Relaxed structures: F-43m BeSe(110) on Pna21 CdP2(110)

3 cells of BeSe(110) on 1 of CdP2(110), with [001] along [001]; the film is strained by +3.3% and +0.3% in the plane and −0.4% along its normal. The learned potential PET-MAD placed the film on the substrate, for up to three pairs of terminations. DFT then relaxed up to 6 Å on each side of the interface, with the rest of the substrate held and the rest of the film rigid, and the same atoms of each slab alone.

The interface (30 Be, 16 Cd, 32 P and 30 Se atoms), relaxed in r2SCAN+rVV10:
108
Lattice="5.1701 0 0 0 11.2949 0 0 0 50.4" pbc="T T F"
P 0.976 3.794 7.75
Cd 5.105 5.993 7.726
P 3.221 9.581 7.685
P 4.309 2.544 7.959
Cd 4.967 0.154 8.209
P 4.224 8.005 8.76
P 1.794 10.247 9.259
P 1.817 4.218 9.745
P 3.459 2.763 9.941
P 0.753 8.547 10.083
Cd 2.494 6.636 10.183
Cd 2.604 0.572 11.059
Cd 0.042 3.711 11.564
Cd 0.003 8.829 12.525
P 0.772 1.453 12.647
P 3.357 6.992 12.588
P 4.375 11.218 12.848
P 4.375 5.267 13.406
P 1.79 7.653 13.983
P 1.79 1.702 14.54
P 3.357 0.171 14.741
P 0.772 5.928 14.801
Cd 2.588 4.091 14.864
Cd 2.588 9.221 15.814
Cd 0.003 1.115 16.319
P 3.357 4.408 17.332
Cd 0.003 6.245 17.269
P 0.772 10.164 17.392
P 4.375 8.634 17.593
P 4.375 2.683 18.15
P 1.79 5.069 18.727
P 1.79 10.413 19.285
P 0.772 3.344 19.545
P 3.357 8.882 19.486
Cd 2.588 1.507 19.608
Cd 2.324 6.753 20.579
Cd 0.019 9.793 20.97
P 3.489 1.759 22.105
Cd 0.17 3.66 22.074
P 4.227 5.973 22.153
P 0.456 7.639 22.359
P 4.519 11.289 22.82
P 1.82 2.175 23.489
P 2.545 5.613 23.515
Cd 2.986 9.703 24.036
P 1.096 0.278 24.163
P 1.715 7.517 24.167
Cd 3.046 3.731 25.063
Be 0.577 0.217 26.247
Be 0.743 7.672 26.199
Se 4.613 9.57 26.294
Se 4.687 5.833 26.423
Se 4.649 2.2 26.5
Be 0.498 4.037 26.957
Se 2.039 0.208 28.054
Se 2.068 7.752 28.081
Be 3.349 9.609 28.105
Be 3.319 2.057 28.247
Be 3.394 5.943 28.199
Se 2.155 4.004 28.277
Be 0.778 0.191 29.94
Be 0.783 7.769 29.942
Se 4.664 2.08 30.016
Be 0.727 3.992 30.041
Se 4.669 5.89 30.018
Se 4.645 9.632 29.956
Se 2.072 0.221 31.792
Be 3.348 2.102 31.792
Se 2.072 3.986 31.792
Be 3.348 5.867 31.792
Se 2.072 7.75 31.792
Be 3.348 9.632 31.792
Be 0.763 0.219 33.609
Se 4.657 2.103 33.608
Be 0.763 3.984 33.609
Se 4.657 5.868 33.608
Be 0.763 7.749 33.609
Se 4.657 9.633 33.608
Se 2.072 0.221 35.425
Be 3.348 2.102 35.425
Se 2.072 3.986 35.425
Be 3.348 5.867 35.425
Se 2.072 7.75 35.425
Be 3.348 9.632 35.425
Be 0.763 0.219 37.241
Se 4.657 2.103 37.241
Be 0.763 3.984 37.241
Se 4.657 5.868 37.241
Be 0.763 7.749 37.241
Se 4.657 9.633 37.241
Be 3.341 2.102 39.034
Be 3.341 5.867 39.034
Be 3.341 9.632 39.034
Se 2.063 0.219 39.051
Se 2.063 3.984 39.051
Se 2.063 7.749 39.051
Be 0.771 0.218 40.91
Se 4.661 2.101 40.86
Be 0.771 3.983 40.91
Se 4.661 5.866 40.86
Be 0.771 7.748 40.91
Se 4.661 9.631 40.86
Be 2.973 2.1 42.238
Be 2.973 5.865 42.238
Be 2.973 9.63 42.238
Se 1.999 0.217 42.763
Se 1.999 3.982 42.763
Se 1.999 7.747 42.763

The strained slab of F-43m BeSe(110) alone (30 Be and 30 Se atoms), relaxed in r2SCAN+rVV10:
60
Lattice="5.1701 0 0 0 11.2949 0 0 0 30.24" pbc="T T F"
Se 4.548 2.097 6.874
Se 4.548 5.863 6.874
Se 4.55 9.627 6.873
Be 0.355 0.215 7.4
Be 0.353 3.98 7.403
Be 0.355 7.745 7.4
Be 3.317 2.1 8.726
Be 3.318 5.864 8.726
Be 3.318 9.628 8.726
Se 2.041 0.216 8.776
Se 2.039 3.982 8.778
Se 2.04 7.746 8.776
Be 0.724 0.217 10.604
Se 4.614 2.099 10.583
Be 0.723 3.982 10.605
Se 4.614 5.865 10.582
Be 0.724 7.747 10.604
Se 4.614 9.63 10.582
Se 2.04 0.218 12.396
Be 3.316 2.1 12.396
Se 2.04 3.983 12.396
Be 3.316 5.865 12.396
Se 2.04 7.748 12.396
Be 3.316 9.63 12.396
Be 0.731 0.217 14.212
Se 4.625 2.101 14.212
Be 0.731 3.982 14.212
Se 4.625 5.866 14.212
Be 0.731 7.747 14.212
Se 4.625 9.631 14.212
Se 2.04 0.218 16.029
Be 3.316 2.1 16.029
Se 2.04 3.983 16.029
Be 3.316 5.865 16.029
Se 2.04 7.748 16.029
Be 3.316 9.63 16.029
Be 0.731 0.217 17.845
Se 4.625 2.101 17.845
Be 0.731 3.982 17.845
Se 4.625 5.866 17.845
Be 0.731 7.747 17.845
Se 4.625 9.631 17.845
Be 3.308 2.099 19.637
Be 3.308 5.864 19.637
Be 3.308 9.63 19.637
Se 2.031 0.217 19.655
Se 2.031 3.982 19.655
Se 2.031 7.747 19.655
Be 0.738 0.216 21.514
Se 4.628 2.099 21.464
Be 0.738 3.981 21.514
Se 4.628 5.864 21.464
Be 0.738 7.746 21.514
Se 4.628 9.629 21.464
Be 2.941 2.098 22.841
Be 2.941 5.862 22.841
Be 2.941 9.627 22.841
Se 1.966 0.215 23.367
Se 1.966 3.98 23.367
Se 1.966 7.745 23.367
